Relaxed structures: Fm-3m CsF(100) on F-43m CdTe(100)

5 cells of CsF(100) on 4 of CdTe(100), with [031] along [01-1]; the film is strained by −1.9% and −1.9% in the plane and +1.1% along its normal. The learned potential PET-MAD placed the film on the substrate, for up to three pairs of terminations. DFT then relaxed up to 6 Å on each side of the interface, with the rest of the substrate held and the rest of the film rigid, and the same atoms of each slab alone.

The interface (28 Cd, 35 Cs, 35 F and 28 Te atoms), relaxed in r2SCAN+rVV10:
126
Lattice="0 9.2304 0 -9.2304 0 0 0 0 56" pbc="T T F"
Cd -6.926 2.304 7.275
Te -4.296 2.308 7.307
Te -0.323 2.311 7.311
Te -8.912 6.923 7.307
Te -4.938 6.926 7.311
Cd -2.311 6.919 7.275
Cd -4.615 0.003 8.991
Cd 0 0.001 8.987
Cd -4.615 4.616 8.987
Cd 0 4.618 8.991
Te -6.925 0.015 10.637
Te -6.922 4.602 10.637
Te -2.309 4.63 10.637
Te -2.307 9.217 10.637
Cd -6.923 2.308 12.262
Cd -2.308 2.308 12.262
Cd -6.923 6.923 12.262
Cd -2.308 6.923 12.262
Te -4.615 2.308 13.894
Te 0 2.308 13.894
Te -4.615 6.923 13.894
Te 0 6.923 13.894
Cd -4.615 0 15.526
Cd 0 0 15.526
Cd -4.615 4.615 15.526
Cd 0 4.615 15.526
Te -6.923 0 17.157
Te -2.308 0 17.157
Te -6.923 4.615 17.157
Te -2.308 4.615 17.157
Cd -6.923 2.308 18.789
Cd -2.308 2.308 18.789
Cd -6.923 6.923 18.789
Cd -2.308 6.923 18.789
Te -4.615 2.308 20.421
Te 0 2.308 20.421
Te -4.615 6.923 20.421
Te 0 6.923 20.421
Cd -4.615 0 22.053
Cd 0 0 22.053
Cd -4.615 4.615 22.053
Cd 0 4.615 22.053
Te -6.935 4.668 23.658
Te -2.301 4.665 23.697
Te -6.908 9.174 23.661
Te -2.318 9.172 23.695
Cd -6.909 2.308 25.174
Cd -2.314 2.301 25.238
Cd -6.928 6.919 25.377
Cd -2.322 6.92 25.441
Te -9.205 1.887 26.818
Te -4.633 2.708 26.852
Te -4.662 6.783 27.122
Te -9.203 7.049 27.11
Cd -5.2 0.18 27.61
Cd -8.704 4.416 27.6
F -5.964 0.366 29.729
F -8.045 4.18 29.753
Cs -1.657 5.059 30.448
Cs -7.009 6.886 30.388
Cs -8.88 1.266 30.468
Cs -5.179 3.231 30.502
Cs -3.174 8.664 30.543
F -2.409 2.248 30.806
F -4.32 5.965 30.917
F -0.499 7.753 30.901
Cs -6.093 0.357 33.542
F -8.794 1.383 33.538
Cs -7.952 4.146 33.547
F -1.445 5.015 33.549
Cs -2.399 2.256 33.624
F -5.246 3.112 33.56
F -7.018 6.867 33.572
F -3.368 8.718 33.58
Cs -4.234 5.908 33.685
Cs -0.57 7.813 33.675
F -6.091 0.398 36.607
Cs -8.861 1.321 36.607
F -2.399 2.244 36.607
Cs -5.169 3.167 36.607
F -7.938 4.09 36.607
Cs -1.476 5.013 36.607
F -4.245 5.936 36.607
Cs -7.015 6.859 36.607
F -0.553 7.782 36.607
Cs -3.322 8.705 36.607
Cs -6.091 0.398 39.615
F -8.861 1.321 39.615
Cs -2.399 2.244 39.615
F -5.169 3.167 39.615
Cs -7.938 4.09 39.615
F -1.476 5.013 39.615
Cs -4.245 5.936 39.615
F -7.015 6.859 39.615
Cs -0.553 7.782 39.615
F -3.322 8.705 39.615
F -6.091 0.398 42.623
Cs -8.861 1.321 42.623
F -2.399 2.244 42.623
Cs -5.169 3.167 42.623
F -7.938 4.09 42.623
Cs -1.476 5.013 42.623
F -4.245 5.936 42.623
Cs -7.015 6.859 42.623
F -0.553 7.782 42.623
Cs -3.322 8.705 42.623
Cs -6.085 0.404 45.638
Cs -2.392 2.251 45.638
Cs -7.931 4.097 45.638
Cs -4.239 5.943 45.638
Cs -0.546 7.789 45.638
F -8.861 1.329 45.716
F -5.169 3.175 45.716
F -1.477 5.021 45.716
F -7.015 6.867 45.716
F -3.323 8.713 45.716
F -6.096 0.397 48.559
F -2.404 2.244 48.559
F -7.942 4.09 48.559
F -4.25 5.936 48.559
F -0.558 7.782 48.559
Cs -8.862 1.32 48.686
Cs -5.169 3.166 48.686
Cs -1.477 5.012 48.686
Cs -7.016 6.858 48.686
Cs -3.323 8.704 48.686

The strained slab of Fm-3m CsF(100) alone (35 Cs and 35 F atoms), relaxed in r2SCAN+rVV10:
70
Lattice="0 9.2304 0 -9.2304 0 0 0 0 32" pbc="T T F"
Cs -8.861 1.325 6.91
Cs -5.169 3.165 6.925
Cs -1.472 5.014 6.92
Cs -7.014 6.86 6.91
F -6.097 0.4 7.044
F -7.941 4.093 7.038
F -4.249 5.934 7.049
F -0.556 7.788 7.047
Cs -3.325 8.706 6.953
F -2.402 2.246 7.054
F -8.864 1.325 9.901
F -5.177 3.165 9.91
F -1.48 5.018 9.909
F -7.019 6.859 9.895
F -3.328 8.708 9.929
Cs -6.095 0.394 9.983
Cs -2.396 2.247 9.99
Cs -7.937 4.09 9.977
Cs -4.247 5.932 9.995
Cs -0.547 7.783 9.99
F -6.087 0.391 13.012
Cs -8.856 1.314 13.012
F -2.395 2.237 13.012
Cs -5.164 3.16 13.012
F -7.933 4.083 13.012
Cs -1.472 5.007 13.012
F -4.241 5.93 13.012
Cs -7.01 6.853 13.012
F -0.549 7.776 13.012
Cs -3.318 8.699 13.012
Cs -6.087 0.391 16.02
F -8.856 1.314 16.02
Cs -2.395 2.237 16.02
F -5.164 3.16 16.02
Cs -7.933 4.083 16.02
F -1.472 5.007 16.02
Cs -4.241 5.93 16.02
F -7.01 6.853 16.02
Cs -0.549 7.776 16.02
F -3.318 8.699 16.02
F -6.087 0.391 19.027
Cs -8.856 1.314 19.027
F -2.395 2.237 19.027
Cs -5.164 3.16 19.027
F -7.933 4.083 19.027
Cs -1.472 5.007 19.027
F -4.241 5.93 19.027
Cs -7.01 6.853 19.027
F -0.549 7.776 19.027
Cs -3.318 8.699 19.027
Cs -6.08 0.398 22.043
Cs -2.388 2.244 22.043
Cs -7.926 4.09 22.043
Cs -4.234 5.936 22.043
Cs -0.542 7.783 22.043
F -8.857 1.323 22.121
F -5.165 3.169 22.121
F -1.472 5.015 22.121
F -7.011 6.861 22.121
F -3.319 8.707 22.121
F -6.092 0.391 24.963
F -2.4 2.237 24.963
F -7.938 4.083 24.963
F -4.246 5.929 24.963
F -0.554 7.776 24.963
Cs -8.857 1.314 25.09
Cs -5.165 3.16 25.09
Cs -1.473 5.006 25.09
Cs -7.011 6.852 25.09
Cs -3.319 8.698 25.09

The interface (28 Cd, 35 Cs, 35 F and 28 Te atoms), relaxed in r2SCAN+rVV10:
126
Lattice="0 9.2304 0 -9.2304 0 0 0 0 60.48" pbc="T T F"
Te -0.024 2.299 7.801
Te -4.64 6.915 7.801
Cd -9.229 0.595 9.872
Cd -9.217 4.02 9.862
Cd -4.614 5.21 9.872
Cd -4.602 8.635 9.862
Te -6.919 0.006 11.386
Te -2.306 0.007 11.397
Te -6.921 4.622 11.397
Te -2.304 4.622 11.386
Cd -6.899 2.311 13.041
Cd -2.329 2.32 13.043
Cd -6.945 6.935 13.043
Cd -2.283 6.926 13.041
Te -4.615 2.308 14.663
Te 0 2.308 14.663
Te -4.615 6.923 14.663
Te 0 6.923 14.663
Cd -4.615 0 16.295
Cd 0 0 16.295
Cd -4.615 4.615 16.295
Cd 0 4.615 16.295
Te -6.923 0 17.927
Te -2.308 0 17.927
Te -6.923 4.615 17.927
Te -2.308 4.615 17.927
Cd -6.923 2.308 19.558
Cd -2.308 2.308 19.558
Cd -6.923 6.923 19.558
Cd -2.308 6.923 19.558
Te -4.615 2.308 21.19
Te 0 2.308 21.19
Te -4.615 6.923 21.19
Te 0 6.923 21.19
Cd -4.615 0 22.822
Cd 0 0 22.822
Cd -4.615 4.615 22.822
Cd 0 4.615 22.822
Te -6.923 0 24.454
Te -2.308 0 24.454
Te -6.923 4.615 24.454
Te -2.308 4.615 24.454
Cd -6.873 2.326 26.069
Cd -2.349 2.286 26.075
Cd -6.875 6.9 26.091
Cd -2.346 6.945 26.089
Te -9.222 2.316 27.637
Te -9.226 6.942 27.697
Te -4.615 2.304 27.766
Te -4.61 6.927 27.817
Cd -8.699 0.039 29.21
Cd -0.506 4.617 29.191
Cd -5.344 0.022 29.318
Cd -3.888 4.603 29.3
Te -2.113 4.344 31.309
Te -7.106 0.179 31.355
Cs -9.117 6.828 34.321
Cs -1.73 1.307 34.407
Cs -7.261 3.136 34.427
F -8.162 0.365 34.496
F -0.831 4.068 34.523
F -4.496 2.216 34.637
F -6.372 5.905 34.627
F -2.621 7.765 34.633
Cs -5.37 8.653 34.642
Cs -3.622 5.011 34.68
F -1.721 1.326 37.447
F -9.113 6.842 37.435
Cs -8.202 0.37 37.471
Cs -4.494 2.222 37.549
F -7.266 3.126 37.456
Cs -0.788 4.081 37.482
Cs -6.377 5.904 37.546
Cs -2.618 7.784 37.546
F -3.573 5.009 37.584
F -5.421 8.673 37.563
F -8.187 0.374 40.522
Cs -1.725 1.297 40.522
F -4.495 2.22 40.522
Cs -7.264 3.143 40.522
F -0.802 4.066 40.522
Cs -3.571 4.989 40.522
F -6.341 5.912 40.522
Cs -9.11 6.835 40.522
F -2.648 7.758 40.522
Cs -5.418 8.681 40.522
Cs -8.187 0.374 43.53
F -1.725 1.297 43.53
Cs -4.495 2.22 43.53
F -7.264 3.143 43.53
Cs -0.802 4.066 43.53
F -3.571 4.989 43.53
Cs -6.341 5.912 43.53
F -9.11 6.835 43.53
Cs -2.648 7.758 43.53
F -5.418 8.681 43.53
F -8.187 0.374 46.538
Cs -1.725 1.297 46.538
F -4.495 2.22 46.538
Cs -7.264 3.143 46.538
F -0.802 4.066 46.538
Cs -3.571 4.989 46.538
F -6.341 5.912 46.538
Cs -9.11 6.835 46.538
F -2.648 7.758 46.538
Cs -5.418 8.681 46.538
Cs -8.18 0.38 49.553
F -1.726 1.305 49.631
Cs -4.488 2.227 49.553
F -7.264 3.151 49.631
Cs -0.795 4.073 49.553
F -3.572 4.997 49.631
Cs -6.334 5.919 49.553
F -9.11 6.843 49.631
Cs -2.642 7.765 49.553
F -5.418 8.689 49.631
F -8.191 0.373 52.474
F -4.499 2.22 52.474
F -0.807 4.066 52.474
F -6.345 5.912 52.474
F -2.653 7.758 52.474
Cs -1.726 1.296 52.601
Cs -7.265 3.142 52.601
Cs -3.572 4.988 52.601
Cs -9.111 6.834 52.601
Cs -5.418 8.68 52.601
